Relaxed structures: I41md TaP(103) on Fm-3m Cu(111)

2 cells of TaP(103) on 9 of Cu(111), with [010] along [2-31]; the film is strained by +1.5% and −2.3% in the plane and +0.4% along its normal. The learned potential PET-MAD placed the film on the substrate, for up to three pairs of terminations. DFT then relaxed up to 6 Å on each side of the interface, with the rest of the substrate held and the rest of the film rigid, and the same atoms of each slab alone.

The interface (54 Cu, 20 P and 20 Ta atoms), relaxed in r2SCAN+rVV10:
94
Lattice="-1.262 6.5574 0 -7.5718 0 0 0 0 35.84" pbc="T T F"
Cu -6.309 0.724 6.546
Cu -3.785 0.724 6.546
Cu -1.261 0.724 6.546
Cu -7.571 2.909 6.546
Cu -5.047 2.909 6.546
Cu -2.523 2.909 6.546
Cu -6.309 5.095 6.546
Cu -3.785 5.095 6.546
Cu -1.261 5.095 6.546
Cu -7.572 1.452 8.573
Cu -5.048 1.452 8.573
Cu -2.524 1.452 8.573
Cu -6.31 3.638 8.573
Cu -3.786 3.638 8.573
Cu -1.262 3.638 8.573
Cu -7.572 5.824 8.573
Cu -5.048 5.824 8.573
Cu -2.524 5.824 8.573
Cu -7.567 0.002 10.606
Cu -5.043 0.002 10.606
Cu -2.519 0.002 10.606
Cu -6.305 2.188 10.606
Cu -3.781 2.188 10.606
Cu -1.257 2.188 10.606
Cu -7.567 4.374 10.606
Cu -5.043 4.374 10.606
Cu -2.519 4.374 10.606
Cu -3.783 0.754 12.635
Cu -5.049 2.919 12.638
Cu -6.319 5.111 12.646
Cu -3.786 5.102 12.641
Cu -6.327 0.716 12.664
Cu -1.258 0.713 12.658
Cu -7.578 2.901 12.666
Cu -2.505 2.921 12.658
Cu -1.245 5.075 12.673
Cu -5.047 5.872 14.638
Cu -7.607 1.425 14.746
Cu -5.072 1.454 14.674
Cu -2.501 1.466 14.693
Cu -3.758 3.62 14.666
Cu -6.321 3.658 14.662
Cu -2.491 5.777 14.695
Cu -1.231 3.592 14.818
Cu -7.58 5.806 14.768
Cu -2.443 0.02 16.643
Cu -4.964 4.412 16.579
Cu -3.783 2.134 16.719
Cu -6.384 2.256 16.664
Cu -7.562 0.001 16.839
Cu -2.554 4.356 16.809
Cu -6.312 6.533 16.783
Cu -7.583 4.389 16.924
Cu -1.306 2.24 17.164
P -5.296 1.548 18.493
P -5.909 4.808 18.54
P -0.883 0.796 18.895
P -1.521 4.146 18.884
Ta -3.319 0.263 19.081
Ta -3.925 3.513 19.088
Ta -7.08 2.836 19.61
Ta -7.678 6.129 19.609
P -3.234 1.97 20.902
P -3.869 5.253 20.89
Ta -1.185 0.705 21.465
P -6.348 1.304 21.479
Ta -1.824 3.982 21.456
P -6.983 4.575 21.476
Ta -4.29 0.034 22.13
Ta -4.92 3.314 22.13
P -1.139 2.434 23.342
P -1.769 5.712 23.344
Ta -6.66 1.17 23.982
P -4.227 1.75 23.988
Ta -7.291 4.449 23.982
P -4.858 5.028 23.988
Ta -2.178 0.498 24.622
Ta -2.809 3.776 24.622
P -6.62 2.888 25.853
P -7.251 6.167 25.853
Ta -4.54 1.63 26.482
P -2.074 2.231 26.453
Ta -5.171 4.908 26.482
P -2.705 5.51 26.453
Ta -7.601 0.972 27.256
Ta -8.232 4.251 27.256
P -3.754 0.092 28.383
P -4.385 3.371 28.383
Ta -2.407 2.08 28.814
Ta -3.038 5.359 28.814
Ta -5.608 1.415 29.198
Ta -6.239 4.694 29.198
P -7.72 2.696 29.384
P -8.351 5.975 29.384

The strained slab of I41md TaP(103) alone (20 P and 20 Ta atoms), relaxed in r2SCAN+rVV10:
40
Lattice="-1.262 6.5574 0 -7.5718 0 0 0 0 25.6" pbc="T T F"
P -5.205 1.578 7.26
P -5.836 4.857 7.26
P -0.892 0.894 7.889
P -1.523 4.172 7.889
Ta -3.302 0.268 8.077
Ta -3.933 3.546 8.077
Ta -7.009 2.896 8.52
Ta -7.64 6.175 8.52
P -3.195 2.007 9.85
P -3.825 5.286 9.85
Ta -1.142 0.747 10.427
P -6.311 1.342 10.392
Ta -1.772 4.025 10.427
P -6.942 4.621 10.392
Ta -4.252 0.075 11.055
Ta -4.883 3.354 11.055
P -1.092 2.471 12.295
P -1.723 5.75 12.295
Ta -6.622 1.207 12.917
P -4.189 1.787 12.923
Ta -7.253 4.486 12.917
P -4.82 5.066 12.923
Ta -2.14 0.535 13.557
Ta -2.771 3.814 13.557
P -6.582 2.926 14.788
P -7.213 6.204 14.788
Ta -4.502 1.667 15.417
P -2.035 2.268 15.388
Ta -5.133 4.946 15.417
P -2.666 5.547 15.388
Ta -7.563 1.01 16.191
Ta -8.194 4.288 16.191
P -3.716 0.13 17.318
P -4.347 3.408 17.318
Ta -2.369 2.118 17.749
Ta -3 5.396 17.749
Ta -5.57 1.452 18.133
Ta -6.201 4.731 18.133
P -7.682 2.734 18.319
P -8.313 6.012 18.319
